Relaxed point defects in In6SnBr8 (R-3)

Each is one defect in a periodic cell, named by the atoms that it adds and removes. Nearby atoms may have rearranged, and its site needn't be the most stable one. Unless it was free, the lattice is the bulk crystal's, which may come from another functional.

Mn in place of one In atom (Br32In23MnSn4, charge -1, atomic moments summing to 4.6 μB), relaxed in r2SCAN+rVV10:
60
Lattice="0 11.3783 6.2077 9.8539 -5.6892 6.2077 9.8539 5.6892 -6.2077" pbc="T T T"
Br 6.202 5.778 -2.431
Br 12.22 8.415 -1.738
Br 11.15 1.981 -1.644
In 8.1 3.307 -1.608
In 12.76 5.18 -1.532
In 8.993 8.303 -1.06
Br 9.895 5.521 -0.521
Sn 4.997 8.28 -0.096
Sn 9.975 -0.009 0.029
Sn 14.612 8.611 0.013
Br 5.143 2.678 0.438
Br 9.714 11.541 0.508
In 16.851 0.755 1.305
In 2.23 3.028 1.289
In 6.764 4.958 1.449
In 11.515 14.02 1.388
Br 14.883 2.772 1.485
In 11.877 3.145 1.544
In 16.693 5.13 1.488
In 6.905 11.782 1.522
Br 2.66 0.022 1.568
In 6.089 -0.014 1.584
Br 13.523 6.457 1.608
In 10.931 9.005 1.58
Br 12.404 -0.143 1.707
Br 3.817 6.354 1.748
Br 8.787 15.306 1.665
Br 8.692 2.177 1.903
Br 7.163 8.641 1.863
Br 13.435 10.772 1.857
Br 18.78 2.512 2.099
Br 6.19 -2.786 4.127
Mn 8.908 -2.814 4.269
Br 11.394 -3.674 4.354
Br 6.312 4.867 4.468
Br 1.368 9.225 4.46
Br 6.01 0.932 4.64
Br 12.257 2.642 4.628
Br 11.04 9.295 4.609
In 12.67 -0.596 4.708
Br 15.937 4.991 4.678
In 13.098 6.136 4.708
Br 7.515 11.14 4.681
Sn 17.437 11.822 4.732
In 7.765 7.969 4.843
In 3.78 11.033 4.781
In 8.699 2.516 4.904
In 3.06 6.409 4.852
In 17.58 8.643 4.907
In 14.136 11.322 4.88
Br 9.531 -0.554 5.266
Br 14.769 8.522 5.676
Br 4.985 8.422 5.959
Br 9.862 5.43 6.971
In 11.804 7.732 7.5
Br 13.56 4.466 7.647
In 10.806 2.72 7.727
In 6.959 5.928 7.814
Br 8.953 8.999 7.914
Br 7.082 2.898 8.042

Mn in place of one In atom (Br32In23MnSn4, charge +1, atomic moments summing to 4.6 μB), relaxed in r2SCAN+rVV10:
60
Lattice="0 11.3783 6.2077 9.8539 -5.6892 6.2077 9.8539 5.6892 -6.2077" pbc="T T T"
Br 6.16 6.506 -1.854
Br 12.338 8.478 -1.635
Br 10.88 1.987 -1.478
In 8.774 8.341 -1.498
In 7.95 3.453 -1.4
In 12.698 5.338 -1.401
Br 9.815 5.7 -0.54
Sn 9.87 16.892 0.067
Sn 9.825 -0.049 0.16
Br 9.791 11.372 0.49
Br 4.906 2.767 0.601
Br 14.72 3.038 0.571
Br 18.465 2.394 1.207
In 15.838 0.398 1.263
In 6.71 5.072 1.395
In 16.645 5.185 1.376
In 2.124 3.324 1.488
In 11.85 3.328 1.518
In 10.914 8.726 1.516
In 5.976 0.14 1.581
Br 3.775 6.411 1.628
In 6.953 11.75 1.556
In 11.606 13.536 1.563
Br 2.31 0.055 1.684
Br 12.319 0.102 1.679
Br 8.551 2.098 1.74
Br 13.587 6.553 1.662
Br 7.356 8.564 1.655
Br 13.413 10.711 1.717
Br 8.641 14.899 1.747
Br 6.179 4.951 4.391
Br 17.339 12.097 4.373
Br 11.251 -3.73 4.522
Br 15.96 5.01 4.529
Br 6.078 0.866 4.609
Br 12.281 2.707 4.601
Br 1.28 9.25 4.603
Br 11.128 9.353 4.629
Br 7.446 11.295 4.597
Mn 8.87 -2.771 4.655
In 12.708 -0.444 4.713
In 3.101 6.271 4.674
In 13.098 6.296 4.697
In 17.65 7.84 4.723
In 7.758 8.081 4.704
In 8.69 2.593 4.785
In 3.996 11.118 4.773
In 13.712 11.262 4.778
Br 9.588 -0.391 5.232
Br 14.878 8.591 5.571
Br 4.907 8.446 5.686
Sn 14.753 2.813 6.17
Sn 4.919 2.971 6.255
Br 9.896 5.68 6.685
In 11.766 7.848 7.548
In 10.825 3.037 7.635
In 7.01 6.222 7.557
Br 13.493 4.83 7.901
Br 7.294 3.01 8.001
Br 8.617 9.105 8.304

Mn in place of one In atom (Br32In23MnSn4, charge +3, atomic moments summing to 4.6 μB), relaxed in r2SCAN+rVV10:
60
Lattice="0 11.3783 6.2077 9.8539 -5.6892 6.2077 9.8539 5.6892 -6.2077" pbc="T T T"
Br 6.101 6.54 -1.824
In 8.627 8.404 -1.665
Br 12.405 8.592 -1.654
Br 11 2.295 -1.498
In 12.558 5.269 -1.548
In 8.044 3.548 -1.437
Br 9.79 5.864 -0.476
Sn 14.713 8.357 0.002
Sn 9.911 0.176 0.106
Br 4.756 2.721 0.504
Br 10.042 11.271 0.511
Br 14.64 3.014 0.66
Br 18.304 2.23 0.761
In 15.729 0.33 1.361
In 1.949 3.334 1.409
In 6.505 5.021 1.407
In 16.634 5.044 1.392
Br 7.483 8.568 1.42
Br 1.908 0.081 1.498
In 10.797 8.515 1.515
In 6.074 0.119 1.557
In 7.127 11.663 1.558
In 11.702 13.547 1.609
Br 12.358 0.024 1.744
In 11.826 3.439 1.659
Br 13.507 6.402 1.673
Br 8.716 14.863 1.679
Br 8.431 2.185 1.773
Br 3.592 6.393 1.81
Br 13.96 10.738 1.812
Br 11.239 -3.86 4.33
Mn 8.906 -2.727 4.393
Br 15.752 4.929 4.546
Br 11.19 9.609 4.544
Br 6.116 0.671 4.624
In 8.172 8.18 4.6
Br 7.466 11.307 4.574
Br 12.253 2.742 4.687
Br 1.535 9.07 4.677
In 12.733 -0.44 4.771
In 8.781 2.49 4.806
Br 6.298 4.934 4.762
In 13.029 6.386 4.796
In 13.791 11.413 4.848
In 3.197 6.185 4.891
In 17.57 7.641 4.866
In 3.926 11.16 4.937
Br 9.643 -0.421 5.243
Br 14.883 8.615 5.555
Sn 19.547 11.017 5.973
Sn 14.673 2.843 6.277
Br 5.694 8.045 6.561
Br 9.358 5.93 6.811
In 6.766 5.79 7.453
In 11.752 8.114 7.452
In 10.865 3.145 7.715
Br 13.47 4.969 7.93
Br 7.283 3.214 8.145
Br 8.862 9.401 8.12
Br 7.142 6.69 9.968

Mn in place of one In atom (Br32In23MnSn4, charge +4), relaxed in r2SCAN+rVV10:
60
Lattice="0 11.3783 6.2077 9.8539 -5.6892 6.2077 9.8539 5.6892 -6.2077" pbc="T T T"
Br 5.991 6.476 -1.746
Br 12.403 8.402 -1.643
In 12.71 5.191 -1.538
In 8.946 8.227 -1.517
Br 10.727 1.702 -1.447
In 7.865 3.33 -1.361
Br 9.931 5.536 -0.536
Br 15.755 3.227 -0.194
Sn 9.97 16.669 0.066
Sn 9.702 -0.199 0.243
Br 9.957 11.339 0.426
Br 4.819 2.974 0.546
In 16.426 5.591 0.934
In 15.894 -0.066 1.331
In 11.729 3.17 1.305
In 6.846 5.22 1.323
Br 13.854 6.299 1.418
In 7.036 11.71 1.431
In 5.933 0.335 1.473
Br 18.464 1.792 1.452
In 2.02 3.288 1.492
Br 3.976 6.909 1.472
In 10.965 8.769 1.536
Br 2.399 0.147 1.607
Br 7.512 8.511 1.558
Br 12.111 0.047 1.716
Br 8.737 2.152 1.735
In 11.624 13.471 1.68
Br 13.473 10.872 1.819
Br 8.352 14.822 1.795
Br 7.986 -2.23 3.023
Br 16.669 4.882 3.469
Br 1.476 9.055 4.433
Br 7.325 11.388 4.396
Br 12.439 2.799 4.474
Br 6.318 5.049 4.484
Br 6.123 1.107 4.56
In 3.197 6.401 4.595
In 12.842 6.49 4.609
In 7.796 8.192 4.585
Br 17.337 11.77 4.581
In 17.76 7.673 4.698
Br 11.154 9.308 4.686
In 3.941 11.109 4.672
Br 10.642 -3.646 4.798
In 8.752 3.06 4.829
In 12.842 -0.281 4.873
In 13.671 11.146 4.903
Mn 8.213 -3.035 5.278
Br 14.874 8.429 5.434
Sn 14.866 3.099 5.935
Br 4.972 8.516 5.894
Br 8.934 -0.797 6.1
Sn 4.852 3.165 6.133
Br 9.439 5.888 7
In 10.984 3.146 7.577
Br 13.34 5.129 7.683
Br 7.405 2.433 7.79
In 11.462 7.826 7.937
In 6.794 6.779 7.955

Mn in place of one In atom (Br32In23MnSn4, charge -2), loosely relaxed in r2SCAN+rVV10:
60
Lattice="0 11.3783 6.2077 9.8539 -5.6892 6.2077 9.8539 5.6892 -6.2077" pbc="T T T"
Br 12.199 8.69 -2.003
Br 11.006 2.333 -1.886
Br 5.484 5.936 -1.882
In 12.485 5.478 -1.764
In 8.154 3.238 -1.613
In 9.013 8.668 -1.537
Br 9.661 5.852 -0.767
Br 14.692 2.704 -0.166
Sn 4.959 8.475 0.036
Br 9.839 11.425 0.512
Br 4.928 2.649 0.755
In 16.747 4.591 0.93
In 11.937 3.371 0.979
In 2.11 3.468 0.978
In 15.698 -0.002 1.152
In 11.553 13.937 1.227
Br 12.261 0.311 1.262
In 6.615 5.031 1.343
Br 8.625 15.075 1.339
In 10.844 8.674 1.423
Br 13.506 10.518 1.418
In 7.018 11.733 1.444
Br 2.197 0.029 1.482
In 6.879 0.168 1.529
Br 8.708 2.453 1.526
Br 3.512 6.262 1.614
Br 13.493 6.507 1.696
Br 7.307 8.641 1.651
Br 18.119 1.808 1.962
Sn 9.929 -1.012 2.393
Br 11.717 -3.727 4.242
Br 6.371 0.739 4.383
Br 12.307 2.671 4.422
Br 10.97 9.242 4.386
Br 1.055 9.466 4.44
Br 17.045 10.989 4.384
In 12.613 -0.143 4.471
Br 15.766 4.822 4.52
Br 6.091 4.948 4.497
In 13.307 11.326 4.544
Br 7.662 11.439 4.452
Br 8.376 -2.715 4.664
Mn 10.568 -1.595 4.665
In 12.949 6.208 4.667
In 17.512 8.014 4.692
In 8.781 2.752 4.771
In 3.061 6.328 4.78
In 4.315 11.194 5.045
Br 14.622 8.463 5.632
Br 4.948 8.458 5.828
Sn 9.551 -5.323 5.863
In 8.4 8.989 5.918
Sn 4.842 2.726 6.042
Br 9.687 0.136 6.162
Br 9.803 5.837 6.848
In 6.807 6.151 7.484
In 11.742 8.022 7.488
Br 7.193 2.87 7.663
In 10.885 3.109 7.698
Br 13.585 4.73 7.88

Cr in place of one In atom (Br32CrIn23Sn4, charge +1, atomic moments summing to 3.4 μB), relaxed in r2SCAN+rVV10:
60
Lattice="0 11.3783 6.2077 9.8539 -5.6892 6.2077 9.8539 5.6892 -6.2077" pbc="T T T"
Br 6.165 6.534 -1.86
Br 12.36 8.468 -1.644
Br 10.85 1.938 -1.462
In 7.937 3.451 -1.431
In 12.695 5.345 -1.402
In 8.774 8.349 -1.421
Br 9.81 5.688 -0.553
Sn 9.945 16.927 0.022
Sn 9.816 -0.076 0.18
Br 14.735 3.008 0.528
Br 9.783 11.382 0.476
Br 4.94 2.77 0.586
Br 18.447 2.446 1.124
In 15.798 0.337 1.267
In 6.721 5.088 1.403
In 16.601 5.193 1.378
In 2.156 3.31 1.458
In 11.877 3.336 1.492
In 10.929 8.738 1.509
In 6.949 11.785 1.544
In 5.984 0.119 1.568
Br 3.777 6.41 1.61
In 11.569 13.549 1.556
Br 2.385 0.044 1.685
Br 12.328 0.112 1.665
Br 8.578 2.094 1.732
Br 13.581 6.543 1.661
Br 7.353 8.569 1.661
Br 13.41 10.702 1.682
Br 8.651 14.905 1.737
Br 6.193 4.953 4.405
Br 17.403 12.045 4.405
Br 11.292 -3.773 4.538
Br 15.961 5.021 4.545
Br 6.082 0.84 4.59
Br 12.289 2.703 4.587
Br 1.29 9.252 4.591
Br 11.138 9.36 4.594
Br 7.461 11.311 4.586
In 12.713 -0.468 4.696
In 3.118 6.261 4.661
In 13.073 6.338 4.724
In 17.655 7.861 4.73
In 7.742 8.106 4.7
In 13.671 11.257 4.745
Cr 8.694 -2.758 4.783
In 8.703 2.513 4.777
In 4.012 11.176 4.758
Br 9.618 -0.441 5.221
Br 14.875 8.608 5.586
Br 4.905 8.448 5.679
Sn 14.743 2.828 6.159
Sn 4.93 2.961 6.247
Br 9.879 5.699 6.691
In 10.816 3.05 7.614
In 7.005 6.239 7.567
In 11.713 7.852 7.646
Br 13.478 4.861 7.884
Br 7.304 3.016 8.006
Br 8.575 9.096 8.497

Cr in place of one In atom (Br32CrIn23Sn4, charge -1, atomic moments summing to 3.4 μB), loosely relaxed in r2SCAN+rVV10:
60
Lattice="0 11.3783 6.2077 9.8539 -5.6892 6.2077 9.8539 5.6892 -6.2077" pbc="T T T"
Br 11.017 2.253 -1.753
Br 6.188 6.356 -1.771
Br 12.417 8.608 -1.724
In 8.707 8.422 -1.35
In 12.726 5.275 -1.288
In 7.992 3.445 -1.135
Br 9.831 5.816 -0.451
Sn 9.837 0.062 -0.031
Sn 14.772 8.648 0.067
Sn 10.144 16.732 0.226
Br 9.615 11.531 0.384
Br 14.695 3.036 0.503
Br 4.966 2.722 0.576
In 15.787 0.199 1.302
In 16.656 5.072 1.341
In 10.883 8.887 1.306
In 11.807 3.279 1.444
In 6.781 11.907 1.391
In 11.2 13.902 1.371
In 2.214 2.948 1.468
In 6.631 5.115 1.51
In 6.111 0.004 1.559
Br 12.314 -0.02 1.595
Br 7.198 8.543 1.56
Br 13.398 10.772 1.554
Br 2.762 -0.093 1.738
Br 18.269 2.214 1.673
Br 3.735 6.305 1.67
Br 13.416 6.563 1.664
Br 8.649 2.001 2.01
Br 7.746 14.773 2.186
Br 11.578 -3.524 4.008
Br 1.447 9.693 4.257
Br 15.812 4.905 4.445
Br 11.083 9.575 4.36
Br 7.499 11.33 4.444
Br 12.124 2.746 4.478
Br 6.011 0.774 4.581
Br 6.156 4.98 4.581
In 4.087 11.302 4.572
Br 17.604 11.78 4.585
In 12.551 -0.543 4.702
In 13.093 6.306 4.682
In 7.78 8.099 4.676
In 13.725 11.419 4.653
In 3.056 6.442 4.789
In 8.723 2.23 4.966
In 17.843 8.604 4.951
Br 9.514 -0.758 5.28
Br 14.864 8.67 5.353
Br 4.993 8.55 5.689
Cr 9.804 -3.339 5.753
Sn 14.679 2.74 6.081
Br 9.748 5.585 6.58
In 11.633 7.915 7.192
In 10.792 3.023 7.525
Br 13.432 4.831 7.695
Br 8.812 9.178 7.656
In 7.034 6.183 7.796
Br 7.245 3.035 8.134

Cr in place of one In atom (Br32CrIn23Sn4, charge -2, atomic moments summing to 3.9 μB), loosely relaxed in r2SCAN+rVV10:
60
Lattice="0 11.3783 6.2077 9.8539 -5.6892 6.2077 9.8539 5.6892 -6.2077" pbc="T T T"
Br 6.207 6.434 -1.856
Br 11.037 2.135 -1.673
Br 12.346 8.571 -1.697
In 8.253 3.3 -1.448
In 12.769 5.211 -1.395
In 8.717 8.386 -1.387
Br 9.912 5.756 -0.45
Br 15.204 2.912 0.043
Br 4.974 3.074 0.184
Br 9.882 11.374 0.471
In 6.592 0.178 1.023
In 15.795 0.034 1.298
In 11.783 3.076 1.312
In 2.253 3.256 1.344
In 6.849 5.165 1.324
In 6.95 11.795 1.273
Br 18.522 2.236 1.429
In 16.548 5.366 1.413
Br 7.287 8.645 1.464
In 11.669 13.617 1.498
Br 12.453 0.107 1.624
Br 3.746 6.439 1.633
Br 13.618 6.462 1.563
In 10.953 8.754 1.633
Br 8.695 14.961 1.65
Br 2.628 0.122 1.66
Br 13.442 10.711 1.67
Br 8.796 2.468 1.79
Br 6.996 -2.461 2.989
Br 7.545 11.491 4.171
Br 11.27 -3.755 4.435
Br 6.004 0.946 4.396
Br 6.222 4.972 4.431
Br 15.922 4.952 4.409
Br 12.095 2.738 4.522
Br 1.301 9.268 4.496
Br 11.123 9.552 4.596
Br 17.499 11.553 4.596
In 12.532 -0.419 4.659
In 3.273 6.379 4.692
In 13.468 11.4 4.75
In 8.659 2.429 4.803
In 17.687 8.016 4.793
In 8.038 8.556 4.938
In 4.245 11.455 4.928
Br 9.344 -0.678 5.222
In 12.861 6.574 5.186
Cr 7.863 -2.814 5.313
Br 14.916 8.723 5.477
Br 5.067 8.58 5.693
Sn 14.695 2.832 6.079
Sn 4.863 2.899 6.112
Sn 0.264 11.312 6.155
Br 9.822 5.668 6.79
In 6.903 6.059 7.541
Sn 9.13 9.856 7.536
In 10.835 3.019 7.585
In 11.552 8.109 7.611
Br 13.544 4.756 7.847
Br 7.26 2.941 8.03

Cr in place of one In atom (Br32CrIn23Sn4, atomic moments summing to 4 μB), loosely relaxed in r2SCAN+rVV10:
60
Lattice="0 11.3783 6.2077 9.8539 -5.6892 6.2077 9.8539 5.6892 -6.2077" pbc="T T T"
Br 6.148 6.452 -1.735
Br 12.348 8.501 -1.663
Br 10.91 2.049 -1.589
In 8.028 3.418 -1.466
In 8.768 8.348 -1.486
In 12.71 5.33 -1.425
Br 9.831 5.666 -0.587
Sn 9.823 -0.071 0.118
Sn 14.765 8.618 0.084
Br 14.719 2.939 0.533
Br 9.778 11.432 0.531
Br 4.942 2.788 0.605
In 16.76 4.99 1.199
In 15.833 0.284 1.363
In 6.729 5.089 1.446
In 10.849 8.741 1.422
In 2.135 3.291 1.461
In 11.866 3.296 1.477
In 6.926 11.747 1.544
In 11.58 13.64 1.521
In 6.004 0.105 1.559
Br 3.799 6.427 1.644
Br 13.532 6.493 1.648
Br 2.357 0.094 1.664
Br 12.311 0.055 1.702
Br 8.556 2.077 1.731
Br 18.478 2.148 1.676
Br 7.287 8.608 1.73
Br 13.402 10.715 1.693
Br 8.66 14.991 1.667
Br 11.321 -3.678 4.472
Br 6.13 4.975 4.478
Br 15.985 5.04 4.514
Br 17.277 12.07 4.476
Cr 8.7 -2.72 4.598
Br 6.081 0.859 4.592
Br 12.283 2.727 4.565
Br 1.276 9.317 4.553
Br 11.103 9.324 4.557
Br 7.438 11.287 4.605
In 12.635 -0.462 4.745
In 3.133 6.301 4.732
In 13.121 6.334 4.702
In 17.676 7.863 4.719
In 13.664 11.293 4.743
In 8.739 2.528 4.8
In 7.766 8.098 4.766
In 3.95 11.182 4.78
Br 9.617 -0.375 5.329
Br 14.902 8.629 5.531
Br 4.919 8.474 5.765
Sn 9.858 -5.666 6.206
Sn 14.768 2.838 6.153
Br 9.875 5.669 6.739
In 6.99 6.207 7.615
In 11.729 7.868 7.565
In 10.851 3.028 7.66
Br 13.484 4.858 7.897
Br 7.312 2.961 7.983
Br 8.667 9.119 8.054

Cr in place of one In atom (Br32CrIn23Sn4, charge +2, atomic moments summing to 2.7 μB), loosely relaxed in r2SCAN+rVV10:
60
Lattice="0 11.3783 6.2077 9.8539 -5.6892 6.2077 9.8539 5.6892 -6.2077" pbc="T T T"
Br 6.164 6.523 -1.912
Br 12.341 8.482 -1.655
Br 10.89 2.003 -1.44
In 7.924 3.496 -1.358
In 12.7 5.348 -1.406
In 8.811 8.356 -1.389
Br 9.84 5.709 -0.476
Sn 4.917 8.446 0.003
Sn 9.802 16.813 0.142
Sn 9.835 0 0.178
Br 9.793 11.355 0.482
Br 4.901 2.712 0.619
Br 14.711 3.089 0.614
Br 18.451 2.585 0.934
In 15.759 0.43 1.222
In 6.7 5.06 1.402
In 16.595 5.26 1.429
In 2.147 3.344 1.497
In 5.989 0.134 1.598
In 11.835 3.376 1.576
Br 3.739 6.332 1.635
In 10.945 8.727 1.557
In 6.953 11.73 1.596
In 11.604 13.488 1.598
Br 2.272 0.015 1.672
Br 12.359 0.093 1.652
Br 13.592 6.559 1.689
Br 7.416 8.531 1.696
Br 13.432 10.729 1.705
Br 8.555 2.134 1.771
Br 8.627 14.811 1.777
Br 6.233 4.931 4.393
Br 11.165 -3.762 4.493
Cr 8.89 -2.792 4.64
Br 12.33 2.649 4.649
Br 15.922 4.95 4.567
Br 1.199 9.277 4.648
Br 11.136 9.38 4.648
In 12.832 -0.49 4.656
Br 6.114 0.843 4.65
In 13.109 6.242 4.7
In 3.074 6.251 4.676
In 17.625 7.754 4.705
In 7.749 8.183 4.723
In 3.805 11.141 4.723
In 13.717 11.232 4.748
Br 7.39 11.361 4.654
In 8.671 2.589 4.793
Br 9.689 -0.476 5.038
Br 4.844 8.567 5.553
Br 14.879 8.569 5.566
Sn 4.918 2.977 6.252
Br 9.902 5.674 6.651
In 7.033 6.246 7.452
In 11.833 7.831 7.48
In 10.793 3.025 7.614
Br 7.273 3.111 8.013
Br 13.489 4.77 7.958
Br 8.735 9.092 8.412
Br 7.575 6.486 10.5

Cr in place of one In atom (Br32CrIn23Sn4, charge -3, atomic moments summing to 2.4 μB), relaxed in r2SCAN+rVV10:
60
Lattice="0 11.3783 6.2077 9.8539 -5.6892 6.2077 9.8539 5.6892 -6.2077" pbc="T T T"
Br 11.207 2.276 -1.743
Br 6.215 6.504 -1.676
In 8.269 3.43 -1.576
Br 12.283 8.834 -1.597
In 8.841 8.524 -1.452
In 12.743 4.947 -1.176
Br 9.907 5.78 -0.5
Sn 14.781 8.595 0.037
Br 5.043 3.174 0.358
Br 9.991 11.501 0.657
In 10.948 0.335 0.782
In 6.531 0.215 0.963
In 16.029 4.698 1.145
In 15.884 0.442 1.357
Br 8.708 2.329 1.386
Br 13.943 2.635 1.429
In 7.109 11.961 1.409
In 6.839 5.339 1.49
Br 7.218 8.821 1.51
In 11.834 13.811 1.479
Br 8.916 15.031 1.468
In 2.135 3.328 1.554
In 10.828 8.754 1.571
Br 2.457 0.3 1.725
Br 18.499 2.63 1.712
Br 13.35 6.577 1.768
Br 3.961 6.679 1.768
Br 13.751 10.733 1.761
Br 13.741 -1.474 2.234
Br 5.47 -2.654 3.618
Cr 7.455 -1.154 3.83
Br 5.96 1.08 4.035
Br 16.076 4.982 4.212
Br 7.904 11.524 4.293
In 17.995 8.068 4.382
Br 11.412 -3.522 4.482
In 8.733 2.837 4.541
Br 6.029 5.058 4.636
Br 11.461 9.572 4.564
Br 1.537 9.724 4.718
Br 11.976 2.869 4.805
In 3.345 6.542 4.848
In 13.013 6.472 4.823
In 8.37 8.586 4.804
In 14.06 11.242 4.771
In 12.887 -0.561 4.928
In 4.122 11.545 4.86
Br 9.421 -0.129 4.962
Br 15.152 8.507 5.102
Br 5.267 8.721 5.479
Sn 9.899 -5.425 6.146
Sn 14.712 3.007 6.051
Br 9.718 5.518 6.631
In 11.467 7.892 7.525
Br 7.427 2.437 7.629
In 10.964 3.087 7.713
In 7.028 6.875 7.767
Sn 8.811 9.442 7.833
Br 13.575 4.983 7.913
Br 7.814 5.458 10.334
